Relaxed surfaces of V12AlGa4Cu3N4 (P1)

Miller indices refer to the conventional cell with roughly a = 6.5 Å, b = 6.5 Å, c = 6.5 Å, alpha = 90.0°, beta = 90.0°, gamma = 90.0°. A slab's termination, or an adsorbate's site, needn't be the most stable one. Unless it was free, the lattice is the bulk crystal's, which may come from another functional.

A (1-10) slab (3 Al, 9 Cu, 12 Ga, 12 N and 36 V atoms), relaxed in r2SCAN with the first 27 atoms held:
72
Lattice="6.5046 0 0 -0.0375 9.2059 0 0 0 28.3122" pbc="T T F"
Ga 1.143 3.923 11.794
Ga 3.746 7.54 11.819
N 5.673 1.165 11.887
V 6.227 8.47 12.242
V 5.125 3.064 12.263
V 5.681 5.75 12.633
V 4.064 0.781 13.02
V 0.815 1.525 13.021
N 4.047 4.603 12.999
N 0.777 6.921 13.018
V 2.409 5.754 13.367
V 2.984 3.056 13.768
V 1.871 8.448 13.761
N 2.44 1.148 14.17
Al 0.418 3.892 14.172
Ga 4.401 7.588 14.218
Cu 6.056 0.012 14.812
Cu 5.352 2.271 14.806
V 4.608 4.998 14.92
V 0.24 6.493 14.929
V 3.534 0.392 15.694
V 1.37 1.915 15.703
Ga 2.104 4.669 15.804
Cu 2.783 6.924 15.811
Ga 3.776 2.939 16.425
Ga 1.135 8.527 16.401
N 5.664 5.769 16.494
N 5.666 5.749 7.36
V 5.039 7.562 7.831
V 6.276 3.939 7.859
V 5.693 1.155 8.235
N 0.886 2.33 8.301
N 3.936 9.177 8.294
V 4.091 5.47 8.5
V 0.745 6.03 8.484
V 2.42 1.135 8.781
V 1.83 3.84 9.223
V 2.994 7.664 9.235
Ga 4.32 2.998 9.366
Al 0.47 8.478 9.359
N 2.415 5.749 9.525
V 4.616 0.394 10.274
V 0.241 1.889 10.273
Cu 5.967 4.588 10.268
Cu 5.381 6.902 10.255
V 3.493 4.995 11.083
V 1.357 6.509 11.096
Ga 2.081 0.067 11.179
Cu 2.83 2.318 11.175
V 6.252 3.87 16.854
V 5.125 7.666 16.882
V 5.729 1.15 17.218
N 4.084 0.013 17.567
N 0.819 2.315 17.599
V 4.087 5.375 17.624
V 0.772 6.144 17.636
V 2.455 1.148 17.981
V 2.968 7.686 18.334
V 1.899 3.845 18.358
N 2.431 5.771 18.672
Ga 4.452 2.945 18.924
Al 0.429 8.552 18.873
V 4.583 0.284 19.415
Cu 5.319 6.896 19.436
V 0.312 2 19.453
Cu 6.054 4.615 19.45
V 3.416 5.161 20.214
V 1.426 6.361 20.23
Cu 2.764 2.318 20.394
Ga 2.088 0.097 20.572
Ga 1.236 3.973 21.068
Ga 3.661 7.538 21.061

A (1-10) slab (3 Al, 9 Cu, 12 Ga, 12 N and 36 V atoms), relaxed in r2SCAN with the first 24 atoms held:
72
Lattice="6.5046 0 0 -0.0375 9.2059 0 0 0 27.6154" pbc="T T F"
V 3.534 0.392 11.887
V 1.37 1.915 11.896
Ga 2.104 4.669 11.997
Cu 2.783 6.924 12.004
Ga 3.776 2.939 12.618
Ga 1.135 8.527 12.594
N 5.664 5.769 12.686
V 6.256 3.869 13.041
V 5.116 7.668 13.062
V 5.711 1.149 13.432
N 4.076 0.002 13.799
N 0.806 2.32 13.817
V 4.056 5.386 13.819
V 0.807 6.129 13.82
V 2.438 1.153 14.166
V 1.901 3.846 14.561
V 2.975 7.66 14.568
Ga 4.43 2.986 15.017
N 2.432 5.753 14.969
Al 0.409 8.497 14.971
Cu 6.048 4.617 15.612
Cu 5.343 6.876 15.605
V 4.637 0.397 15.719
V 0.27 1.892 15.729
Ga 2.018 9.176 7.301
Cu 2.744 2.368 7.488
V 3.372 4.897 7.503
V 1.443 6.638 7.492
Ga 0.941 4.05 7.678
Ga 3.901 7.457 7.697
N 5.681 1.169 8.344
V 5.12 3.043 8.538
V 6.239 8.483 8.556
V 5.667 5.754 8.808
V 3.988 0.769 9.106
V 0.884 1.53 9.126
N 4.038 4.603 9.249
N 0.786 6.91 9.263
V 2.41 5.761 9.627
V 3.018 3.038 9.999
V 1.835 8.474 9.97
Al 0.46 3.888 10.277
Ga 4.359 7.599 10.324
N 2.443 1.147 10.359
Cu 6.031 0.01 11.039
Cu 5.376 2.28 11.023
V 4.616 4.985 11.114
V 0.231 6.502 11.122
V 3.514 4.989 16.498
V 1.375 6.535 16.499
Ga 2.149 0.067 16.583
Cu 2.789 2.33 16.571
N 5.687 1.174 17.287
Ga 1.129 3.914 17.297
Ga 3.803 7.56 17.322
V 6.287 8.505 17.595
V 5.12 3.052 17.651
V 5.706 5.743 17.992
N 4.064 4.612 18.361
N 0.79 6.932 18.365
V 4.151 0.762 18.524
V 0.739 1.547 18.549
V 2.426 5.771 18.78
V 3.007 3.033 19.056
V 1.879 8.476 19.064
N 2.454 1.163 19.304
Al 0.665 4.042 19.92
Ga 4.153 7.468 19.984
Cu 5.373 2.375 20.126
V 4.714 4.907 20.121
V 0.105 6.63 20.113
Cu 5.97 9.141 20.099

A (101) slab (3 Al, 9 Cu, 12 Ga, 12 N and 36 V atoms), relaxed in r2SCAN with the first 29 atoms held:
72
Lattice="6.5135 0 0 0.0138 9.1829 0 0 0 28.4158" pbc="T T F"
V 4.638 0.729 11.537
V 3.523 6.11 11.528
Ga 2.16 1.645 11.892
Ga 6.102 5.285 11.948
N 4.055 8.004 11.912
Cu 1.208 6.872 12.59
Al 0.513 9.111 12.58
V 6.268 2.67 12.663
V 1.906 4.202 12.681
V 5.149 7.289 13.455
V 3.001 8.778 13.466
Cu 3.713 2.297 13.565
Ga 4.373 4.569 13.586
Ga 5.31 0.69 14.203
N 0.83 3.431 14.214
Cu 2.801 6.231 14.218
V 1.379 1.519 14.614
V 0.281 5.343 14.618
V 0.829 8.023 15.004
V 5.707 3.063 15.373
V 2.441 3.786 15.377
N 5.696 6.866 15.362
N 2.456 9.16 15.38
V 4.092 8.032 15.749
V 3.518 1.514 16.14
V 4.646 5.316 16.149
N 4.05 3.407 16.524
Ga 2.168 6.232 16.504
Ga 6.097 0.688 16.56
Ga 6.215 0.688 7.25
Ga 2.046 6.287 7.309
Al 0.445 4.49 7.797
Cu 1.218 2.29 8.047
V 6.352 7.449 8.144
V 1.797 8.663 8.177
Ga 4.377 0.018 8.855
V 5.162 2.605 8.939
V 2.953 4.312 8.943
Cu 3.714 6.902 8.929
Ga 5.328 5.241 9.493
Cu 2.834 1.66 9.586
N 0.827 8.015 9.722
V 0.265 0.751 10.025
V 1.374 6.092 10.027
V 0.829 3.446 10.367
N 5.704 2.285 10.773
N 2.456 4.562 10.793
V 5.671 7.64 10.758
V 2.484 8.391 10.773
V 4.107 3.45 11.153
Cu 1.238 2.278 17.236
Al 0.474 4.514 17.222
V 6.285 7.269 17.287
V 1.898 8.782 17.295
Ga 4.321 0 18.135
V 5.138 2.682 18.107
V 3.004 4.192 18.119
Cu 3.781 6.846 18.12
N 0.848 8.018 18.873
Cu 2.715 1.617 19.051
Ga 5.419 5.287 19.073
V 0.242 0.756 19.157
V 1.421 6.094 19.164
V 0.836 3.405 19.614
V 5.656 7.757 19.901
V 2.516 8.312 19.896
N 5.776 2.25 20.077
N 2.372 4.578 20.1
V 4.054 3.399 20.157
V 4.663 0.645 20.549
V 3.478 6.208 20.539
N 4.077 8.005 21.06

A (1-11) slab (3 Al, 9 Cu, 12 Ga, 12 N and 36 V atoms), relaxed in r2SCAN with the first 24 atoms held:
72
Lattice="9.183 0 0 -4.5966 7.9822 0 0 0 25.2265" pbc="T T F"
N 8.018 0.652 11.043
N 3.403 4.671 11.069
V 1.509 5.326 11.061
N -0.03 6.64 11.061
V 3.78 6.648 11.063
V 1.51 7.953 11.052
V 3.427 0.202 11.694
V 0.747 0.869 11.693
V 2.69 2.887 11.696
Ga -2.958 6.222 12.142
Ga 5.274 2.314 12.208
Ga -0.031 3.441 12.249
Cu 6.879 3.989 12.611
N 2.268 1.338 12.936
V 7.648 1.317 12.935
V 4.176 4.635 12.948
V -0.402 5.977 12.935
Cu 2.267 6.602 13.266
Ga 5.274 0.311 13.677
Cu 1.628 4.36 13.674
Al 4.505 7.178 13.662
V 0.717 1.738 14.183
V 3.432 2.424 14.179
V -1.937 7.741 14.162
V 3.722 1.196 7.416
N 0.107 1.494 7.409
V 1.433 0.117 7.471
V 1.649 2.624 7.467
N 3.519 3.097 7.461
N -1.409 7.339 7.462
V -1.103 2.916 8.049
V 5.373 3.442 8.051
V -2.005 5.561 8.052
Ga 6.242 0.911 8.175
Ga 0.643 4.965 8.162
Ga 4.575 6.078 8.263
Cu 2.274 6.64 8.854
V 8.701 0.649 9.129
V 3.078 4.073 9.142
V -0.366 7.22 9.146
N 6.863 3.995 9.226
Cu 2.263 1.276 9.598
Al 4.544 1.814 9.895
Ga 0.704 3.056 9.92
Cu -3.029 7.012 9.927
V 7.244 2.412 10.4
V 5.301 4.409 10.414
V -1.154 5.092 10.404
N 7.994 2.018 14.792
V 6.091 2.654 14.833
N 4.573 3.966 14.783
V 6.099 5.289 14.838
N -1.188 5.958 14.779
V -0.815 3.982 14.856
V 7.314 0.224 15.395
V 3.427 5.484 15.39
V 0.705 6.179 15.413
Ga 1.599 3.552 15.996
Ga 4.487 0.776 16.087
Ga -3.899 7.613 16.072
Cu 2.253 1.342 16.395
N 2.276 6.639 16.49
V -0.56 2 16.633
V 4.308 3.371 16.596
V -1.527 6.511 16.611
Cu 6.869 3.945 17.04
Cu 6.297 1.61 17.429
Al -0.087 4.599 17.672
Ga 5.217 5.575 17.654
V 2.579 5.203 17.762
V 0.916 7.097 17.777
V 3.379 7.518 17.8

A (01-1) slab (3 Al, 9 Cu, 12 Ga, 12 N and 36 V atoms), relaxed in r2SCAN with the first 29 atoms held:
72
Lattice="6.5112 0 0 -0.0236 9.2111 0 0 0 28.4049" pbc="T T F"
V 2.969 3.059 11.535
V 1.86 8.454 11.534
N 2.431 1.151 11.926
Ga 4.405 7.596 11.88
Al 0.484 3.949 11.976
Ga 5.295 2.258 12.631
Cu 5.995 9.208 12.564
V 4.588 4.979 12.686
V 0.222 6.512 12.685
V 3.487 0.372 13.463
V 1.345 1.911 13.457
Cu 2.072 4.57 13.586
Ga 2.739 6.83 13.56
Cu 3.676 2.95 14.22
N 5.651 5.747 14.236
Ga 1.069 8.562 14.181
V 6.223 3.849 14.613
V 5.09 7.663 14.633
V 5.687 1.138 15.018
N 4.035 0.013 15.374
N 0.79 2.327 15.367
V 4.02 5.365 15.373
V 0.773 6.115 15.383
V 2.386 1.14 15.727
V 1.855 3.842 16.134
V 2.94 7.659 16.134
Ga 4.4 2.984 16.479
N 2.402 5.75 16.525
Al 0.455 8.548 16.576
Ga 4.582 2.914 7.253
Al 0.382 8.519 7.284
Cu 5.965 4.651 7.97
Ga 5.172 6.869 7.956
V 4.7 0.471 8.182
V 0.143 1.702 8.179
Ga 2.769 2.25 8.851
V 3.521 4.889 8.941
Cu 2.043 9.173 8.93
V 1.36 6.623 8.976
Ga 1.119 3.997 9.471
Cu 3.655 7.545 9.612
N 5.675 1.131 9.744
V 5.111 3.057 10.045
V 6.216 8.437 10.029
V 5.698 5.757 10.401
V 4.012 0.753 10.768
V 0.834 1.522 10.784
N 4.044 4.633 10.789
N 0.787 6.932 10.801
V 2.383 5.746 11.148
Cu 6.043 4.592 17.212
V 4.595 0.382 17.29
V 0.206 1.904 17.293
Ga 5.241 6.848 17.255
Ga 2.685 2.25 18.097
V 3.445 4.959 18.114
V 1.315 6.496 18.102
Cu 2.095 9.135 18.125
N 5.654 1.135 18.874
Cu 3.729 7.573 19.025
V 5.036 3.054 19.148
Ga 0.985 3.929 19.079
V 6.209 8.431 19.17
V 5.641 5.774 19.612
V 3.974 0.827 19.88
V 0.839 1.419 19.884
N 4.116 4.601 20.082
V 2.432 5.765 20.133
N 0.697 6.937 20.085
V 2.993 2.968 20.519
V 1.795 8.538 20.508
N 2.409 1.142 21.03

A (011) slab (3 Al, 9 Cu, 12 Ga, 12 N and 36 V atoms), relaxed in r2SCAN with the first 29 atoms held:
72
Lattice="6.5112 0 0 -0.0346 9.1992 0 0 0 28.3573" pbc="T T F"
V 4.641 0.772 11.509
V 3.511 6.149 11.509
Cu 2.124 1.673 11.916
Cu 6.042 5.251 11.886
N 4.059 8.061 11.866
Al 0.537 0.065 12.54
Ga 1.116 6.868 12.529
V 6.275 2.701 12.636
V 1.908 4.222 12.641
V 5.137 7.321 13.428
V 2.988 8.823 13.43
Cu 3.729 2.309 13.536
Ga 4.452 4.569 13.499
Ga 5.348 0.721 14.231
N 0.843 3.458 14.157
Ga 2.786 6.25 14.262
V 1.398 1.548 14.576
V 0.269 5.376 14.582
V 0.82 8.074 14.975
N 2.484 0.018 15.338
V 5.74 3.109 15.347
V 2.439 3.819 15.343
N 5.698 6.927 15.344
V 4.067 8.065 15.724
V 3.54 1.556 16.115
V 4.635 5.378 16.114
Cu 6.071 0.658 16.491
N 4.088 3.467 16.472
Cu 2.119 6.279 16.522
Cu 6.264 0.608 7.371
Cu 1.973 6.305 7.361
Ga 1.275 2.335 7.76
Al 0.375 4.598 7.751
V 6.332 7.364 8.149
V 1.858 8.708 8.172
Ga 4.417 9.185 8.781
V 5.165 2.629 8.938
V 2.968 4.341 8.905
Cu 3.712 6.912 8.915
Ga 2.792 1.691 9.6
Ga 5.33 5.26 9.576
N 0.812 8.056 9.658
V 1.364 6.117 9.947
V 0.274 0.794 9.96
V 0.812 3.47 10.357
V 5.665 7.693 10.724
V 2.449 8.426 10.734
N 5.714 2.322 10.771
N 2.442 4.598 10.754
V 4.075 3.46 11.129
Ga 1.184 2.274 17.157
Al 0.507 4.663 17.163
V 6.277 7.319 17.247
V 1.887 8.821 17.249
Ga 4.429 0.005 18.052
V 5.16 2.716 18.076
V 3.021 4.225 18.085
Cu 3.778 6.88 18.084
N 0.841 8.069 18.818
Ga 5.438 5.344 19.036
V 0.251 0.779 19.114
Ga 2.714 1.629 19.137
V 1.433 6.16 19.118
V 0.849 3.484 19.564
V 5.676 7.785 19.867
V 2.511 8.348 19.869
N 5.82 2.309 20.056
V 4.113 3.483 20.121
N 2.389 4.663 20.062
V 4.72 0.689 20.509
V 3.49 6.265 20.513
N 4.094 8.069 21.009

A (10-1) slab (3 Al, 9 Cu, 12 Ga, 12 N and 36 V atoms), relaxed in r2SCAN with the first 27 atoms held:
72
Lattice="6.5135 0 0 0.0029 9.2241 0 0 0 28.3357" pbc="T T F"
Ga 4.356 1.674 11.873
Al 0.491 5.28 11.924
N 2.434 8.079 11.871
V 1.889 0.769 12.241
V 2.979 6.167 12.255
V 2.424 3.466 12.653
N 0.814 2.303 13.01
N 4.033 4.613 13.031
V 0.806 7.705 13.009
V 4.07 8.45 12.999
V 5.69 3.462 13.377
V 5.126 6.156 13.744
V 6.252 0.752 13.773
Cu 3.696 1.656 14.144
Cu 1.186 5.292 14.163
N 5.674 8.064 14.165
Cu 2.779 6.921 14.802
Ga 2.146 9.207 14.798
V 1.362 2.705 14.922
V 3.501 4.231 14.925
V 0.258 7.322 15.689
V 4.624 8.852 15.714
Ga 5.294 2.295 15.751
Ga 6.08 4.652 15.75
Al 0.482 0.672 16.515
N 2.426 3.472 16.463
Ga 4.35 6.29 16.464
Al 0.499 0.775 7.304
N 2.506 3.538 7.421
V 2.927 1.619 7.843
V 1.868 5.328 7.851
V 2.292 8.127 8.17
N 4.001 0.019 8.338
N 0.726 6.87 8.358
V 0.875 3.127 8.461
V 4.074 3.805 8.488
V 5.7 8.114 8.709
V 5.115 1.519 9.156
V 6.293 5.352 9.234
Cu 3.776 6.279 9.286
N 5.711 3.428 9.521
Cu 1.164 0.691 9.605
Cu 2.779 2.311 10.252
Ga 2.206 4.636 10.257
V 1.361 7.305 10.31
V 3.477 8.835 10.294
V 0.255 2.717 11.097
V 4.65 4.229 11.111
Ga 5.253 6.893 11.1
Ga 6.062 0.012 11.153
V 1.892 5.381 16.84
V 2.961 1.563 16.854
V 2.434 8.086 17.239
N 4.038 0.006 17.61
V 0.84 3.084 17.615
V 4.026 3.858 17.608
N 0.809 6.944 17.563
V 5.678 8.076 17.978
V 5.128 1.536 18.348
V 6.271 5.411 18.36
N 5.706 3.482 18.648
Cu 1.158 0.667 18.801
Cu 3.65 6.303 18.807
V 1.285 7.228 19.4
V 3.495 8.98 19.433
Cu 2.769 2.322 19.462
Ga 2.063 4.64 19.521
V 0.204 2.797 20.134
V 4.64 4.086 20.11
Ga 5.327 6.775 20.381
Ga 6.148 9.144 20.455
Ga 4.515 1.693 21.031

A (110) slab (3 Al, 9 Cu, 12 Ga, 12 N and 36 V atoms), relaxed in r2SCAN with the first 29 atoms held:
72
Lattice="6.5046 0 0 0.0207 9.2137 0 0 0 28.3802" pbc="T T F"
V 4.654 0.756 11.5
V 3.572 6.138 11.503
Ga 2.15 1.641 11.829
Cu 6.094 5.256 11.883
N 4.114 8.049 11.894
Al 0.464 0.008 12.606
V 6.302 2.685 12.63
Ga 1.21 6.844 12.574
V 1.946 4.205 12.653
V 5.192 7.313 13.433
V 3.05 8.818 13.442
Ga 4.476 4.66 13.513
Ga 3.821 2.261 13.56
Cu 5.398 0.642 14.227
N 0.852 3.461 14.179
Cu 2.859 6.254 14.178
V 1.416 1.539 14.583
V 0.316 5.372 14.608
V 0.882 8.07 14.973
N 2.486 0.005 15.349
V 5.756 3.075 15.35
V 2.484 3.809 15.346
N 5.739 6.936 15.332
V 4.131 8.069 15.716
V 3.58 1.529 16.106
V 4.683 5.362 16.103
Ga 2.179 6.246 16.432
Cu 6.102 0.647 16.486
N 4.122 3.441 16.497
Cu 6.307 0.641 7.406
Ga 1.336 2.389 7.878
Al 0.466 4.723 7.933
V 6.305 7.421 8.218
V 1.902 8.662 8.22
Ga 4.431 0.024 8.817
Ga 3.732 6.829 8.818
V 5.188 2.595 8.934
V 3.001 4.287 8.943
Cu 2.847 1.646 9.535
Cu 5.356 5.229 9.575
N 0.859 8.049 9.695
V 0.285 0.779 9.967
V 1.427 6.113 9.958
V 0.855 3.469 10.361
V 5.708 7.665 10.736
V 2.513 8.422 10.737
N 5.732 2.338 10.751
N 2.479 4.595 10.775
V 4.112 3.461 11.126
Ga 1.192 2.253 17.179
V 6.347 7.296 17.245
Al 0.452 4.62 17.277
V 1.975 8.795 17.255
Ga 4.483 0.043 18.072
V 5.164 2.695 18.076
V 3.052 4.22 18.063
Ga 3.911 6.817 18.114
Cu 2.844 1.643 18.723
N 0.922 8.088 18.839
Cu 5.494 5.224 19.089
V 1.485 6.154 19.148
V 0.305 0.793 19.213
V 0.893 3.396 19.672
V 5.771 7.708 19.852
V 2.602 8.397 19.893
N 5.709 2.293 20.047
N 2.433 4.653 20.03
V 3.985 3.389 20.204
V 4.628 0.675 20.543
V 3.583 6.203 20.529
Ga 2.228 1.52 21.019
N 4.224 7.97 20.977

A (-111) slab (3 Al, 9 Cu, 12 Ga, 12 N and 36 V atoms), relaxed in r2SCAN with the first 24 atoms held:
72
Lattice="9.1992 0 0 4.5814 7.985 0 0 0 25.2367" pbc="T T F"
V 3.839 4.431 11.039
V 10.349 5.112 11.035
V 1.916 2.439 11.065
Cu 8.565 3.055 11.549
Ga 12.16 7.007 11.487
Al 4.556 1.871 11.583
Ga 6.954 1.384 11.941
V 0.404 0.681 12.3
V 6.112 3.978 12.298
N 11.493 4.002 12.285
V 9.587 7.314 12.289
Cu 6.904 6.668 12.616
Cu 2.953 0.93 13.012
Ga 8.499 4.95 12.979
Ga 4.648 6.091 13.068
V 10.353 2.877 13.53
V 3.85 3.562 13.528
V 11.097 5.564 13.527
V 7.682 0.018 14.154
N 9.216 1.333 14.176
V 5.414 1.355 14.154
V 7.681 2.655 14.175
N 5.77 3.345 14.201
N 10.354 7.344 14.183
V 8.281 1.792 7.459
V 5.791 2.264 7.463
Ga 7.456 4.304 7.548
V 11.186 7.899 7.459
Al 4.546 7.25 7.639
Cu 4.059 0.362 7.803
Ga 6.939 6.679 8.055
V 1.484 1.207 8.638
V 5.077 4.677 8.636
V 9.505 6.085 8.623
N 6.904 1.334 8.732
Cu 11.486 4.068 8.837
Ga 3.842 2.337 9.15
Ga 9.244 3.454 9.227
Cu 12.163 6.274 9.187
V 5.756 0.199 9.843
V 8.485 0.893 9.833
V 6.473 2.92 9.832
V 7.656 5.346 10.372
N 9.188 6.647 10.447
V 5.389 6.67 10.37
V 7.652 7.965 10.395
N 1.184 0.664 10.477
N 5.756 4.694 10.459
V 6.519 5.107 14.829
V 8.449 7.107 14.798
V 5.753 7.783 14.8
Ga 3.055 1.679 15.243
Al 9.148 4.503 15.323
Cu 3.947 5.786 15.296
Ga 2.372 4.056 15.61
N 6.9 6.671 16.005
V 9.546 1.924 16.081
V 5.109 3.334 16.097
V 10.699 6.734 16.102
Cu 6.934 1.348 16.362
Cu 7.576 3.677 16.862
Ga 13.142 7.606 16.967
Ga 4.665 0.769 17.061
V 2.012 0.276 17.17
V 5.709 5.598 17.185
V 8.438 6.172 17.183
N 1.38 2.052 17.791
V 3.168 2.809 17.775
V 10.044 3.872 17.76
N 4.477 4.199 17.777
V 12.113 5.358 17.789
N 10.269 5.801 17.84

A (111) slab (3 Al, 9 Cu, 12 Ga, 12 N and 36 V atoms), relaxed in r2SCAN with the first 24 atoms held:
72
Lattice="9.183 0 0 4.577 7.9798 0 0 0 25.232" pbc="T T F"
V 4.196 1.124 11.045
V 3.437 3.785 11.045
V 6.117 3.103 11.05
Cu 6.899 0.593 11.543
Cu 1.648 1.718 11.545
Ga 5.284 5.691 11.601
Ga 9.172 0.069 11.938
N 4.577 2.675 12.291
V 8.386 2.68 12.284
V 11.852 5.966 12.282
V 7.287 7.343 12.278
Al 9.111 5.307 12.647
Ga 10.831 3.556 13.045
Ga 9.871 7.635 12.988
Cu 6.873 4.743 13.059
V 3.452 1.552 13.538
V 6.115 2.239 13.531
V 4.205 4.223 13.539
N 2.288 0.018 14.151
V 7.668 0.011 14.17
V 9.919 1.328 14.187
N 8.01 2.029 14.151
N 12.615 5.985 14.169
V 5.343 6.67 14.18
V 8.099 0.941 7.445
V 4.364 6.607 7.432
V 1.395 0.499 7.46
Ga 9.813 2.997 7.652
Cu 6.865 6.006 7.781
Cu 10.936 7.018 7.791
Ga 9.172 5.369 7.995
V 7.39 3.343 8.615
V 11.766 4.781 8.591
V 8.344 7.848 8.598
N 9.192 0.026 8.729
Al 4.461 2.597 8.68
Ga 6.205 0.949 9.25
Ga 5.253 4.885 9.153
Cu 2.265 2.122 9.253
V 8.776 1.604 9.823
V 12.636 6.826 9.826
V 6.136 7.572 9.835
N 8.024 3.352 10.444
V 9.93 4.004 10.378
V 7.659 5.336 10.378
N 11.452 5.315 10.421
V 9.917 6.632 10.385
N 8.025 7.345 10.423
V 8.785 3.785 14.813
V 10.701 5.771 14.813
V 8.008 6.443 14.811
Ga 5.328 0.391 15.331
Cu 2.252 3.205 15.3
Cu 6.213 4.44 15.294
Ga 4.568 2.752 15.613
N 9.169 5.334 16.022
V 2.627 0.601 16.08
V 7.355 2.042 16.067
V 3.752 5.391 16.079
Al 9.101 0.005 16.527
Cu 11.392 7.38 16.888
Ga 9.863 2.367 16.966
Ga 6.254 6.231 16.962
V 7.978 4.265 17.193
V 10.714 4.853 17.2
V 8.836 6.916 17.19
N 3.659 0.72 17.805
V 5.443 1.462 17.786
V 3.146 2.55 17.771
N 6.731 2.849 17.784
V 5.185 4.009 17.796
N 3.341 4.48 17.82

A (11-1) slab (3 Al, 9 Cu, 12 Ga, 12 N and 36 V atoms), relaxed in r2SCAN with the first 24 atoms held:
72
Lattice="9.2137 0 0 4.5938 7.9838 0 0 0 25.1865" pbc="T T F"
V 6.509 2.44 11.037
V 5.747 5.12 11.03
V 8.447 4.452 11.055
Ga 9.163 1.906 11.511
Ga 7.568 7.024 11.472
Cu 3.966 3.078 11.558
Ga 2.35 1.403 11.924
V 5.009 0.693 12.281
N 6.885 3.983 12.272
V 10.746 4.014 12.272
V 5.005 7.328 12.266
Ga 11.581 6.676 12.63
Cu 7.573 0.965 12.989
Cu 3.959 4.956 12.998
Al 9.205 6.097 13.077
V 5.756 2.888 13.514
V 8.461 3.567 13.509
V 6.529 5.561 13.484
V 3.078 0.029 14.146
V 3.082 2.675 14.142
N 5.751 7.315 14.143
V 0.806 1.338 14.156
N 4.609 1.348 14.153
N 10.383 3.34 14.152
V 3.654 1.79 7.435
V 6.658 7.907 7.432
V 10.36 2.309 7.498
Ga 2.859 4.315 7.537
Ga 9.181 7.29 7.642
Cu 8.687 0.388 7.818
Ga 11.554 6.697 8.018
V 6.161 1.238 8.631
V 9.713 4.702 8.602
V 4.908 6.102 8.59
N 2.291 1.324 8.715
Ga 6.998 4.031 8.705
Cu 8.525 2.326 9.228
Al 4.626 3.458 9.232
Cu 7.58 6.264 9.178
V 1.162 0.19 9.823
V 3.894 0.914 9.817
V 1.912 2.927 9.79
V 7.689 0.006 10.352
N 5.79 0.665 10.442
N 10.358 4.67 10.419
V 12.279 5.348 10.359
N 4.593 6.651 10.426
V 10.006 6.66 10.379
V 11.117 5.107 14.805
V 13.051 7.131 14.815
V 10.363 7.798 14.788
Ga 7.658 1.694 15.239
Ga 4.531 4.538 15.238
Cu 8.552 5.769 15.278
Ga 6.949 4.076 15.583
V 4.982 1.95 16.043
N 11.488 6.671 16.006
V 9.7 3.35 16.062
V 6.099 6.743 16.058
Ga 2.395 1.363 16.474
Cu 2.963 3.703 16.845
Cu 8.614 7.584 16.814
Al 9.222 0.771 17.062
V 6.588 0.289 17.178
V 10.302 5.593 17.156
V 3.846 6.168 17.164
V 7.713 2.836 17.735
V 5.451 3.896 17.715
N 9.031 4.222 17.723
N 5.944 2.054 17.792
V 7.5 5.416 17.785
N 5.669 5.848 17.824
